Relaxed surfaces of Ti6Sn2B (Fm-3m)

Miller indices refer to the conventional cell with roughly a = 8.5 Å. A slab's termination, or an adsorbate's site, needn't be the most stable one. Unless it was free, the lattice is the bulk crystal's, which may come from another functional.

A (111) slab (3 B, 6 Sn and 18 Ti atoms), relaxed in r2SCAN:
27
Lattice="5.943 0 0 2.8455 5.2175 0 0 0 27.07" pbc="T T F"
Sn 2.931 1.74 7.211
Ti 7.314 4.342 7.405
Ti 5.912 1.747 7.487
Ti 4.364 4.354 7.487
B 8.773 5.208 8.69
Ti 4.338 0.886 9.872
Ti 2.855 3.384 9.872
Sn 5.826 3.458 9.883
Ti 1.516 0.9 9.968
Ti 4.173 2.478 12.229
Ti 7.262 2.49 12.312
Sn 8.636 5.127 12.293
Ti 5.663 5.183 12.312
B 5.691 3.379 13.535
Sn 2.746 1.63 14.776
Ti 5.719 1.574 14.757
Ti 4.12 4.267 14.757
Ti 7.209 4.28 14.841
Ti 1.077 0.639 17.101
Ti 4.199 0.654 17.197
Sn 5.557 3.299 17.186
Ti 2.584 3.373 17.197
B 2.609 1.549 18.379
Ti 7.018 2.403 19.583
Ti 5.47 5.01 19.583
Ti 4.068 2.415 19.664
Sn 8.451 5.017 19.859

A (221) slab (8 B, 16 Sn and 48 Ti atoms), relaxed in r2SCAN:
72
Lattice="6.0676 0 0 0 17.5326 0 0 0 27.556" pbc="T T F"
Ti 1.505 17.155 7.58
Ti 4.563 17.155 7.58
Sn 3.034 2.094 7.952
Ti 0 2.027 8.146
Ti 1.507 4.423 8.917
Ti 4.561 4.423 8.917
B 0 0.036 8.971
Sn 0 6.949 9.319
Ti 3.034 6.909 9.509
Ti 0 15.463 9.497
Sn 3.034 15.539 9.458
Ti 1.628 0.591 10.254
Ti 4.44 0.591 10.254
B 3.034 4.939 10.305
Ti 1.521 9.301 10.264
Ti 4.546 9.301 10.264
Sn 3.034 11.793 10.747
Ti 0 11.827 10.818
Sn 0 2.97 10.992
Ti 3.034 2.886 11.055
B 0 9.849 11.65
Ti 1.503 14.194 11.587
Ti 4.564 14.194 11.587
Ti 1.444 5.46 11.691
Ti 4.624 5.46 11.691
Sn 0 16.677 12.29
Ti 3.034 16.785 12.345
Ti 0 7.783 12.41
Sn 3.034 7.863 12.367
Ti 1.586 10.354 13.049
Ti 4.482 10.354 13.049
B 3.034 14.717 13.02
Ti 1.566 1.57 13.105
Ti 4.502 1.57 13.105
Sn 0 12.758 13.726
Ti 0 4.148 13.779
Sn 3.034 4.066 13.83
Ti 3.034 12.675 13.777
B 0 2.107 14.536
Ti 1.448 6.471 14.503
Ti 4.62 6.471 14.503
Ti 1.468 15.253 14.451
Ti 4.6 15.253 14.451
Ti 3.034 9.045 15.142
Ti 0 0.038 15.213
Sn 0 8.963 15.185
Sn 3.034 0.147 15.266
B 3.034 6.978 15.901
Ti 1.59 11.365 15.865
Ti 4.477 11.365 15.865
Ti 1.529 2.63 15.97
Ti 4.538 2.63 15.97
Ti 0 13.938 16.502
Sn 3.034 13.855 16.565
Ti 3.034 5 16.735
Sn 0 5.033 16.807
Ti 1.512 7.526 17.287
Ti 4.555 7.526 17.287
B 0 11.886 17.25
Ti 1.406 16.234 17.303
Ti 4.662 16.234 17.303
Ti 0 9.916 18.045
Sn 0 1.284 18.099
Ti 3.034 1.357 18.06
Sn 3.034 9.876 18.236
Ti 1.527 12.4 18.639
Ti 4.541 12.4 18.639
B 3.034 16.784 18.587
Ti 3.034 14.795 19.413
Sn 0 14.729 19.605
Ti 1.529 17.201 19.977
Ti 4.539 17.201 19.977

A (331) slab (6 B, 12 Sn and 36 Ti atoms), relaxed in r2SCAN:
54
Lattice="6.0676 0 0 3.0338 12.7045 0 0 0 27.5153" pbc="T T F"
Ti 4.539 12.437 7.597
Ti 7.597 12.437 7.597
Sn 3.034 2.155 8.224
Ti 6.068 2.06 8.415
B 3.034 12.699 9.025
Ti 3.034 10.551 9.321
Sn 6.068 10.635 9.294
Ti 1.51 4.371 9.43
Ti 4.558 4.371 9.43
Ti 3.034 6.818 10.244
Sn 6.068 6.789 10.169
Ti 1.63 0.417 10.357
Ti 4.438 0.417 10.357
B 3.034 4.766 10.861
Sn 6.068 2.698 11.341
Ti 4.534 9.073 11.272
Ti 7.602 9.073 11.272
Ti 3.034 2.632 11.384
Sn 3.034 11.465 12.229
Ti 1.442 5.092 12.306
Ti 4.626 5.092 12.306
Ti 6.068 11.557 12.29
B 6.068 9.434 12.75
Sn 3.034 7.404 13.233
Ti 1.573 1.079 13.29
Ti 4.494 1.079 13.29
Ti 6.068 7.324 13.277
Ti 6.068 3.561 14.237
Ti 4.494 9.805 14.224
Ti 7.641 9.805 14.224
Sn 3.034 3.481 14.282
B 6.068 1.452 14.765
Ti 1.442 5.793 15.209
Ti 4.626 5.793 15.209
Ti 3.034 12.032 15.224
Sn 6.068 12.124 15.285
Ti 3.034 8.252 16.131
Ti 1.534 1.811 16.243
Ti 4.534 1.811 16.243
Sn 6.068 8.187 16.174
B 3.034 6.119 16.653
Ti 4.438 10.467 17.158
Ti 7.698 10.467 17.158
Ti 3.034 4.067 17.271
Sn 6.068 4.096 17.345
Ti 4.558 6.514 18.084
Ti 7.578 6.514 18.084
Sn 6.068 0.25 18.22
Ti 3.034 0.334 18.193
B 6.068 10.89 18.488
Ti 6.068 8.825 19.099
Sn 3.034 8.73 19.291
Ti 4.563 11.152 19.917
Ti 7.572 11.152 19.917
